Relaxed surfaces of ZrAsTaS (P3m1)

Miller indices refer to the conventional cell with roughly a = 3.4 Å, c = 6.9 Å. A slab's termination, or an adsorbate's site, needn't be the most stable one. Unless it was free, the lattice is the bulk crystal's, which may come from another functional.

A (10-10) slab (5 As, 5 S, 5 Ta and 5 Zr atoms), relaxed in r2SCAN+rVV10 with the first 8 atoms held:
20
Lattice="3.4085 0 0 0 6.9455 0 0 0 27.7912" pbc="T T F"
As 0 1.917 11.436
S 0 5.204 11.436
Zr 0 0.034 13.404
Ta 0 3.597 13.404
As 1.704 1.917 14.388
S 1.704 5.204 14.388
Zr 1.704 0.034 16.355
Ta 1.704 3.597 16.355
Zr 0 6.778 7.492
Ta 0 3.735 7.786
As 1.704 1.85 8.257
S 1.704 5.249 8.609
Zr 1.704 0.055 10.428
Ta 1.704 3.599 10.41
S 0 5.222 17.341
As 0 1.899 17.35
Ta 0 3.571 19.281
Zr 0 0.075 19.36
S 1.704 5.204 20.261
As 1.704 1.958 20.395

A (10-12) slab (7 As, 7 S, 7 Ta and 7 Zr atoms), relaxed in r2SCAN+rVV10 with the first 12 atoms held:
28
Lattice="3.4085 0 0 0 9.1156 0 0 0 28.9531" pbc="T T F"
S 1.704 8.62 11.998
As 0 4.203 12.118
Zr 0 1.494 12.398
Ta 1.704 6.121 12.457
S 0 6.709 14.247
As 1.704 2.292 14.367
Zr 1.704 8.698 14.647
Ta 0 4.209 14.706
S 1.704 4.797 16.496
As 0 0.38 16.616
Zr 0 6.786 16.896
Ta 1.704 2.298 16.955
S 1.704 3.318 7.506
As 0 8.061 7.456
Zr 0 5.252 7.931
Ta 1.704 0.757 8.16
S 0 1.42 9.804
As 1.704 6.116 9.845
Zr 1.704 3.425 10.135
Ta 0 8.069 10.121
S 0 2.89 18.73
As 1.704 7.578 18.809
Ta 0 0.406 19.218
Zr 1.704 4.886 19.267
S 1.704 0.96 21.075
Zr 0 2.959 21.265
Ta 1.704 7.6 21.266
As 0 5.659 21.426

A (10-11) slab (6 As, 6 S, 6 Ta and 6 Zr atoms), relaxed in r2SCAN+rVV10 with the first 10 atoms held:
24
Lattice="3.4085 0 0 1.7042 7.5468 0 0 0 30.2252" pbc="T T F"
As 3.408 0.224 11.859
Zr 1.704 5.269 12.933
S 3.408 3.25 13.145
Ta 3.408 1.001 14.327
As 3.408 6.617 14.575
Zr 3.408 4.114 15.65
S 1.704 2.096 15.861
Ta 3.408 7.393 17.044
As 1.704 5.462 17.292
Zr 1.704 2.96 18.367
S 3.408 5.318 7.731
Zr 1.704 7.232 7.651
As 1.704 1.369 8.94
Ta 3.408 3.271 9.155
Zr 3.408 6.407 10.178
S 1.704 4.394 10.509
Ta 1.704 2.161 11.573
S 3.408 0.96 18.606
Ta 1.704 6.267 19.76
As 3.408 4.282 19.947
Zr 3.408 1.865 21.203
S 3.408 7.33 21.339
Ta 3.408 5.051 22.28
As 1.704 3.274 22.874

A (0001) slab (4 As, 4 S, 4 Ta and 4 Zr atoms), relaxed in r2SCAN+rVV10 with the first 6 atoms held:
16
Lattice="3.4085 0 0 0 5.9036 0 0 0 28.8911" pbc="T T F"
Ta 0 0 12.838
Ta 1.704 2.952 12.838
S 0 1.968 14.446
S 1.704 4.92 14.446
Zr 0 0 16.22
Zr 1.704 2.952 16.22
S 1.704 4.805 7.613
Zr 0 5.879 9.195
Zr 1.704 2.988 9.302
As 0 1.956 11.156
As 1.704 4.935 11.161
As 0 1.974 18.106
As 1.704 4.932 18.09
Ta 0 5.87 19.74
Ta 1.704 2.99 19.826
S 0 1.86 21.279

A (01-11) slab (6 As, 6 S, 6 Ta and 6 Zr atoms), relaxed in r2SCAN+rVV10 with the first 10 atoms held:
24
Lattice="3.4085 0 0 -1.7042 7.5468 0 0 0 30.1461" pbc="T T F"
As 0 3.303 11.78
Ta 0 5.62 12.933
S 1.704 7.484 13.21
Zr 0 2.34 14.327
As 1.704 4.458 14.496
Ta 1.704 6.774 15.65
S 1.704 1.092 15.927
Zr 1.704 3.495 17.044
As 0 5.612 17.213
Ta 1.704 0.382 18.367
S 1.704 5.405 7.648
Ta 0 3.698 8.073
As 1.704 1.984 8.85
Zr 0 0.029 9.008
Ta 1.704 4.506 10.128
S 0 6.408 10.546
Zr 1.704 1.199 11.607
S 0 2.236 18.651
Zr 0 4.618 19.775
As 1.704 6.754 19.895
Ta 0 1.479 21.109
S 1.704 3.416 21.441
Zr 1.704 5.89 22.342
As 1.704 0.392 22.751

A (20-21) slab (8 As, 8 S, 8 Ta and 8 Zr atoms), relaxed in r2SCAN+rVV10 with the first 12 atoms held:
32
Lattice="3.4085 0 0 1.7042 14.2012 0 0 0 26.4595" pbc="T T F"
Ta 1.704 2.905 11.128
As 3.408 1.057 11.741
Zr 1.704 6.213 11.831
S 3.408 4.273 12.425
Ta 1.704 9.699 12.572
As 3.408 7.85 13.185
Zr 1.704 13.007 13.275
S 3.408 11.066 13.868
Ta 3.408 2.291 14.015
As 1.704 0.443 14.628
Zr 3.408 5.6 14.718
S 1.704 3.659 15.312
Zr 1.704 13.926 7.716
S 3.408 12.065 8.135
As 1.704 1.622 8.602
Ta 3.408 3.544 8.612
Zr 3.408 6.61 8.909
S 1.704 4.889 9.688
Ta 3.408 10.343 9.928
As 1.704 8.427 10.134
Zr 3.408 13.597 10.343
S 1.704 11.675 11.066
Ta 3.408 9.099 15.457
As 1.704 7.191 16.002
Zr 3.408 12.462 16.23
S 1.704 10.445 16.8
Ta 1.704 1.671 16.873
As 1.704 14.059 17.65
Zr 1.704 5.025 17.662
Ta 1.704 8.376 18.146
S 3.408 3.078 18.172
As 3.408 6.757 19.044

A (01-12) slab (7 As, 7 S, 7 Ta and 7 Zr atoms), relaxed in r2SCAN+rVV10 with the first 12 atoms held:
28
Lattice="3.4085 0 0 0 9.1156 0 0 0 28.9643" pbc="T T F"
As 1.704 5.921 11.998
S 0 1.222 12.118
Ta 1.704 8.476 12.409
Zr 0 3.849 12.468
As 0 7.833 14.247
S 1.704 3.134 14.367
Ta 0 1.272 14.658
Zr 1.704 5.761 14.717
As 1.704 0.629 16.496
S 0 5.046 16.616
Ta 1.704 3.184 16.908
Zr 0 7.673 16.966
As 1.704 2.095 7.391
S 0 6.471 7.582
Zr 0 0.105 8.003
Ta 1.704 4.705 8.059
As 0 4.003 9.798
S 1.704 8.436 9.857
Ta 0 6.559 10.129
Zr 1.704 1.916 10.164
As 0 2.546 18.724
S 1.704 6.929 18.821
Ta 0 5.086 19.213
Zr 1.704 0.454 19.27
As 1.704 4.493 21.222
Ta 1.704 7.014 21.193
Zr 0 2.373 21.305
S 0 8.851 21.251

A (11-20) slab (7 As, 7 S, 7 Ta and 7 Zr atoms), relaxed in r2SCAN+rVV10:
28
Lattice="5.9036 0 0 0 6.9455 0 0 0 25.2254" pbc="T T F"
As 2.046 1.834 7.188
S 2.042 5.283 7.37
Zr 0.097 0.011 7.619
Ta 0.362 3.607 7.971
Zr 2.847 0.051 9.158
As 4.837 1.866 9.153
Ta 2.872 3.591 9.176
S 4.836 5.251 9.199
Zr 5.851 0.029 10.9
As 1.924 1.906 10.914
Ta 5.855 3.603 10.874
S 1.932 5.224 10.921
Zr 2.916 0.038 12.613
As 4.885 1.92 12.613
Ta 2.912 3.594 12.613
S 4.873 5.201 12.613
Zr 5.851 0.029 14.326
As 1.924 1.906 14.311
S 1.932 5.224 14.304
Ta 5.855 3.603 14.351
Ta 2.872 3.591 16.049
S 4.836 5.251 16.026
Zr 2.847 0.051 16.067
As 4.837 1.866 16.072
Ta 0.362 3.607 17.254
Zr 0.097 0.011 17.607
S 2.042 5.283 17.855
As 2.046 1.834 18.038

A (10-13) slab (7 As, 7 S, 7 Ta and 7 Zr atoms), relaxed in r2SCAN+rVV10 with the first 12 atoms held:
28
Lattice="3.4085 0 0 1.7042 11.2543 0 0 0 26.9625" pbc="T T F"
Zr 1.704 6.63 11.143
As 1.704 9.34 11.41
Ta 3.408 11.152 12.125
S 1.704 2.438 12.176
Zr 3.408 4.307 12.965
As 3.408 7.018 13.232
Ta 1.704 8.829 13.947
S 3.408 0.115 13.997
Zr 1.704 1.985 14.787
As 1.704 4.695 15.054
Ta 3.408 6.506 15.769
S 3.408 9.047 15.819
Zr 3.408 0.097 7.596
As 3.408 2.836 7.642
S 1.704 7.017 8.538
Ta 1.704 4.458 8.695
Zr 3.408 8.897 9.243
As 1.704 0.381 9.596
Ta 3.408 2.26 10.244
S 3.408 4.737 10.434
Zr 1.704 10.9 16.723
As 3.408 2.368 16.789
Ta 1.704 4.176 17.64
S 1.704 6.724 17.674
Zr 3.408 8.633 18.304
As 3.408 11.232 18.981
Ta 3.408 1.924 19.191
S 3.408 4.302 19.475

A (01-13) slab (7 As, 7 S, 7 Ta and 7 Zr atoms), relaxed in r2SCAN+rVV10 with the first 10 atoms held:
28
Lattice="3.4085 0 0 -1.7042 11.2543 0 0 0 27.5698" pbc="T T F"
Ta 0 6.865 11.801
As 0 4.28 11.909
Zr 1.704 2.343 12.783
S 0 10.954 12.965
Ta 1.704 9.188 13.623
As 1.704 6.602 13.73
Zr 0 4.666 14.605
S 0 2.022 14.787
Ta 1.704 0.256 15.444
As 0 8.925 15.552
S 1.704 3.762 7.511
As 1.704 10.8 8.157
Ta 0 2.195 8.322
Zr 0 9.014 9.168
S 0 6.308 9.329
Ta 1.704 4.554 9.939
As 1.704 1.948 10.175
Zr 1.704 11.232 10.919
S 1.704 8.627 11.152
Zr 1.704 6.981 16.458
S 1.704 4.319 16.563
As 0 0.012 17.342
Ta 0 2.594 17.317
Zr 0 9.37 18.298
S 0 6.69 18.534
Ta 1.704 4.863 18.87
As 1.704 2.395 19.385
Zr 0 0.296 19.901
